Relaxed point defects in WLaN3 (Ima2)

Each is one defect in a periodic cell, named by the atoms that it adds and removes. Nearby atoms may have rearranged, and its site needn't be the most stable one. Unless it was free, the lattice is the bulk crystal's, which may come from another functional.

One interstitial H atom (HLa12N36W12, charge +1), loosely relaxed in r2SCAN:
61
Lattice="7.7984 0 5.7783 3.8992 8.6389 2.8891 -3.8992 -2.8796 8.6674" pbc="T T T"
N 1.943 2.553 2.833
La 1.946 0.061 3.133
W 3.918 2.887 3.18
N 3.677 4.323 4.33
N 4.163 7.226 4.29
N -0.24 1.463 4.359
N 4.116 1.466 4.364
N 1.941 0.328 5.687
N 5.856 5.409 5.677
N 1.955 6.122 5.726
La 1.957 2.816 5.994
La 5.85 2.925 6.03
W 3.954 5.762 6.03
W 7.799 5.788 6.048
W -0.014 -0.043 6.077
W 3.865 0.002 6.071
W 7.71 0.024 6.053
N -0.23 1.387 7.235
N 7.567 1.419 7.25
N 3.689 4.323 7.185
N 7.994 4.366 7.241
N 4.128 7.164 7.235
N 7.581 7.209 7.205
N 0.255 -1.446 7.254
N 4.109 1.401 7.252
H -1.92 -1.769 7.725
N -1.959 -2.444 8.489
N 1.949 2.557 8.582
N 5.848 3.211 8.584
N 9.735 8.288 8.603
La 1.972 5.645 8.69
La 5.853 -0.028 8.93
La 1.95 0.056 8.937
W 0.019 2.904 8.936
W 3.917 2.868 8.95
La 5.867 5.704 8.906
La 9.755 5.798 8.927
La -1.953 0.138 9.008
W 7.798 2.879 8.965
N 3.663 -1.481 10.122
N 4.125 1.441 10.124
N -0.206 1.478 10.124
N 0.205 4.328 10.088
N 3.677 4.304 10.09
N 8.007 4.31 10.127
N 7.568 7.196 10.115
N 0.221 -1.473 10.157
N 5.842 -0.428 11.499
N 1.949 0.335 11.483
N 5.844 5.405 11.499
La 1.961 2.825 11.767
La 5.865 2.901 11.803
W 3.975 5.771 11.835
W 7.823 5.766 11.814
W 3.917 -0.029 11.861
N 3.626 -1.426 13.041
N 4.128 1.4 13.016
N 3.619 4.34 12.97
N 8.029 4.31 12.972
N 5.84 3.207 14.345
La 5.846 5.732 14.694

One interstitial H atom (HLa12N36W12, charge -1), loosely relaxed in r2SCAN:
61
Lattice="7.7984 0 5.7783 3.8992 8.6389 2.8891 -3.8992 -2.8796 8.6674" pbc="T T T"
W 0.01 -0.016 0.288
N 1.966 2.505 2.895
La 1.967 0.044 3.109
W 3.88 2.885 3.187
N 4.177 7.163 4.309
N 4.155 1.396 4.365
N -0.26 1.461 4.397
N 3.672 4.262 4.41
N 1.943 6.111 5.662
N 1.924 0.318 5.787
N 5.822 5.349 5.788
W -0.049 0.245 5.866
La 1.97 2.91 6.036
La 5.861 2.865 5.984
W 7.817 5.817 6.012
W 3.851 0.019 6.065
W 3.93 5.761 6.066
N 0.275 -1.487 7.222
N 4.107 1.435 7.216
N 4.104 7.228 7.185
H 1.279 -1.337 7.294
N -0.287 1.442 7.253
N 7.589 1.361 7.294
N 8.003 4.274 7.255
N 3.609 4.403 7.335
N 7.539 7.146 7.271
N 1.947 2.494 8.571
N 5.803 3.153 8.61
N 9.759 8.239 8.665
W 7.841 3.003 8.829
La 5.901 5.632 8.769
La -1.888 -0.004 8.899
La 5.84 -0.032 8.879
La 2.018 5.775 8.913
La 9.778 5.815 8.907
W 0.019 2.913 8.95
W 3.918 2.872 8.961
La 1.976 0.129 9.055
N 4.095 1.391 10.12
N 0.243 4.343 10.103
N 7.978 4.297 10.117
N 0.203 -1.465 10.163
N 3.693 -1.484 10.186
N -0.158 1.457 10.179
N 3.666 4.216 10.213
N 7.536 7.2 10.159
N 1.969 0.318 11.543
N 5.835 5.411 11.53
N 1.967 6.122 11.494
N 5.845 -0.393 11.561
La 1.977 2.816 11.824
La 5.862 2.974 11.778
W 7.784 5.803 11.83
W 3.945 -0.008 11.879
W 3.902 5.779 11.862
N 4.14 1.445 13.022
N 8.031 4.316 12.993
N 3.637 -1.399 13.093
N 3.669 4.32 13.086
N 5.864 3.175 14.513
La 5.889 5.755 14.726

One interstitial H atom (HLa12N36W12, atomic moments summing to 0.9 μB), loosely relaxed in r2SCAN:
61
Lattice="7.7984 0 5.7783 3.8992 8.6389 2.8891 -3.8992 -2.8796 8.6674" pbc="T T T"
W 0.006 -0.008 0.284
N 1.957 2.498 2.885
La 1.962 0.036 3.109
W 3.902 2.873 3.201
N 4.162 7.155 4.308
N 4.136 1.403 4.359
N -0.261 1.461 4.404
N 3.668 4.268 4.399
N 1.933 6.102 5.69
N 1.928 0.333 5.779
N 5.831 5.369 5.783
W -0.045 0.242 5.876
La 1.995 2.915 6.026
La 5.865 2.875 5.994
W 7.82 5.808 6.03
W 3.862 0.006 6.078
W 3.915 5.774 6.06
N 0.291 -1.479 7.221
N -0.282 1.442 7.248
N 4.113 1.427 7.229
N 4.101 7.221 7.189
H 1.296 -1.337 7.293
N 7.576 1.357 7.288
N 8.016 4.271 7.254
N 3.647 4.389 7.321
N 7.542 7.139 7.277
N 1.939 2.516 8.58
N 5.818 3.148 8.633
N 9.748 8.25 8.658
W 7.848 2.995 8.841
La 5.879 5.635 8.775
La -1.891 -0.009 8.883
La 5.847 -0.025 8.888
La 2.013 5.774 8.899
La 9.789 5.81 8.905
La 1.981 0.121 9.049
W 0.028 2.903 8.952
W 3.915 2.879 8.964
N 4.1 1.383 10.109
N 0.237 4.338 10.101
N 7.997 4.3 10.12
N 0.214 -1.46 10.16
N 3.68 -1.482 10.186
N -0.182 1.462 10.158
N 3.658 4.221 10.201
N 7.516 7.209 10.162
N 5.835 5.409 11.53
N 1.972 6.105 11.501
N 5.852 -0.391 11.588
N 1.951 0.316 11.556
La 1.984 2.83 11.822
La 5.843 2.976 11.776
W 7.786 5.796 11.843
W 3.941 -0.004 11.872
W 3.901 5.778 11.864
N 4.136 1.437 13.021
N 8.022 4.308 12.986
N 3.644 -1.403 13.089
N 3.666 4.327 13.091
N 5.852 3.199 14.476
La 5.882 5.746 14.714
